Relaxed structures: Pm-3m RbGeI3(100) on P4/nmm Bi2OS2(001)

2 cells of RbGeI3(100) on 4 of Bi2OS2(001), with [001] along [110]; the film is strained by −4.1% and −4.1% in the plane and +1.4% along its normal. The learned potential PET-MAD placed the film on the substrate, for up to three pairs of terminations. DFT then relaxed up to 6 Å on each side of the interface, with the rest of the substrate held and the rest of the film rigid, and the same atoms of each slab alone.

The interface (32 Bi, 8 Ge, 24 I, 16 O, 8 Rb and 32 S atoms), relaxed in r2SCAN+rVV10:
120
Lattice="3.9508 3.9508 0 -7.9017 7.9017 0 0 0 64.8" pbc="T T F"
S 0.004 1.98 6.533
S -3.947 5.93 6.533
S 0.004 5.93 6.533
S -3.947 9.881 6.533
Bi -1.984 3.952 6.876
Bi 1.967 3.952 6.876
Bi -5.934 7.903 6.876
Bi -1.984 7.903 6.876
S -1.975 3.952 9.362
S 1.976 3.952 9.362
S -5.926 7.903 9.362
S -1.975 7.903 9.362
Bi 0 1.975 10.696
Bi -3.951 5.926 10.696
Bi 0 5.926 10.696
Bi -3.951 9.877 10.696
O 0 0 11.951
O -1.975 1.975 11.951
O 1.975 1.975 11.951
O -3.951 3.951 11.951
O 0 3.951 11.951
O -5.926 5.926 11.951
O -1.975 5.926 11.951
O -3.951 7.902 11.951
Bi -1.975 3.951 13.206
Bi 1.975 3.951 13.206
Bi -5.926 7.902 13.206
Bi -1.975 7.902 13.206
S 0 1.975 14.557
S -3.951 5.926 14.557
S 0 5.926 14.557
S -3.951 9.877 14.557
Bi 0 1.975 17.061
Bi -3.951 5.926 17.061
Bi 0 5.926 17.061
Bi -3.951 9.877 17.061
S -1.975 3.951 17.422
S 1.975 3.951 17.422
S -5.926 7.902 17.422
S -1.975 7.902 17.422
S 0 1.975 20.4
S -3.951 5.926 20.4
S 0 5.926 20.4
S -3.951 9.877 20.4
Bi -1.975 3.951 20.761
Bi 1.975 3.951 20.761
Bi -5.926 7.902 20.761
Bi -1.975 7.902 20.761
S -1.975 3.951 23.265
S 1.975 3.951 23.265
S -5.926 7.902 23.265
S -1.975 7.902 23.265
Bi 0 1.975 24.616
Bi -3.951 5.926 24.616
Bi 0 5.926 24.616
Bi -3.951 9.877 24.616
O 0 0 25.871
O -1.975 1.975 25.871
O 1.975 1.975 25.871
O -3.951 3.951 25.871
O 0 3.951 25.871
O -5.926 5.926 25.871
O -1.975 5.926 25.871
O -3.951 7.902 25.871
Bi -1.975 3.951 27.126
Bi 1.975 3.951 27.126
Bi -5.926 7.902 27.126
Bi -1.975 7.902 27.126
S -0.007 1.982 28.471
S -3.945 5.922 28.47
S -0.019 5.907 28.506
S -3.952 9.877 28.476
Bi 0.004 1.92 30.969
Bi -4.01 5.938 30.968
Bi -0.057 5.883 30.989
Bi -3.965 9.875 30.96
S 2.025 3.979 31.224
S -1.934 7.94 31.217
S -5.891 7.928 31.334
S -2.073 3.842 31.413
Ge -2.552 3.369 34.109
I 0.096 3.087 34.416
I -2.786 6.022 34.413
I 0.786 6.739 37.211
I -3.166 10.696 37.417
Rb 0.82 2.765 37.881
Rb -3.194 6.772 37.872
I -1.189 4.771 40.38
I 2.762 4.771 40.38
Ge 0.786 6.746 40.38
I -5.14 8.722 40.38
I -1.189 8.722 40.38
Ge -3.165 10.697 40.38
Rb 0.786 2.795 43.333
Rb -3.165 6.746 43.333
I 0.786 6.746 43.333
I -3.165 10.697 43.333
I -1.189 4.771 46.285
I 2.762 4.771 46.285
Ge 0.786 6.746 46.285
I -5.14 8.722 46.285
I -1.189 8.722 46.285
Ge -3.165 10.697 46.285
Rb 0.786 2.795 49.238
Rb -3.165 6.746 49.238
I 0.786 6.746 49.238
I -3.165 10.697 49.238
I -1.189 4.771 52.191
I 2.762 4.771 52.191
Ge 0.786 6.746 52.191
I -5.14 8.722 52.191
I -1.189 8.722 52.191
Ge -3.165 10.697 52.191
Rb -3.097 6.679 54.871
Rb 0.751 2.839 55.117
I 0.715 6.818 55.16
I -2.989 10.525 55.221
I 2.84 4.729 57.979
Ge -3.183 10.742 58.008
I -4.643 8.213 58.232

The strained slab of Pm-3m RbGeI3(100) alone (8 Ge, 24 I and 8 Rb atoms), relaxed in r2SCAN+rVV10:
40
Lattice="3.9508 3.9508 0 -7.9017 7.9017 0 0 0 38.4" pbc="T T F"
I -0.215 2.911 7.252
I -3.066 5.768 7.256
Ge -2.869 3.114 7.381
I 0.69 6.664 10.194
I -3.19 10.68 10.367
Rb 0.836 2.696 10.689
Rb -3.268 6.782 10.701
I -1.212 4.758 13.31
I 2.738 4.758 13.31
Ge 0.763 6.734 13.31
I -5.163 8.709 13.31
I -1.212 8.709 13.31
Ge -3.188 10.684 13.31
Rb 0.763 2.783 16.263
Rb -3.188 6.733 16.263
I 0.763 6.734 16.263
I -3.188 10.684 16.263
I -1.212 4.758 19.216
I 2.738 4.758 19.216
Ge 0.763 6.734 19.216
I -5.163 8.709 19.216
I -1.212 8.709 19.216
Ge -3.188 10.684 19.216
Rb 0.763 2.783 22.169
Rb -3.188 6.733 22.169
I 0.763 6.734 22.169
I -3.188 10.684 22.169
I -1.212 4.758 25.121
I 2.738 4.758 25.121
Ge 0.763 6.734 25.121
I -5.163 8.709 25.121
I -1.212 8.709 25.121
Ge -3.188 10.684 25.121
Rb -3.121 6.666 27.802
Rb 0.728 2.826 28.048
I 0.692 6.806 28.09
I -3.012 10.512 28.151
I 2.816 4.716 30.909
Ge -3.207 10.729 30.938
I -4.667 8.2 31.162
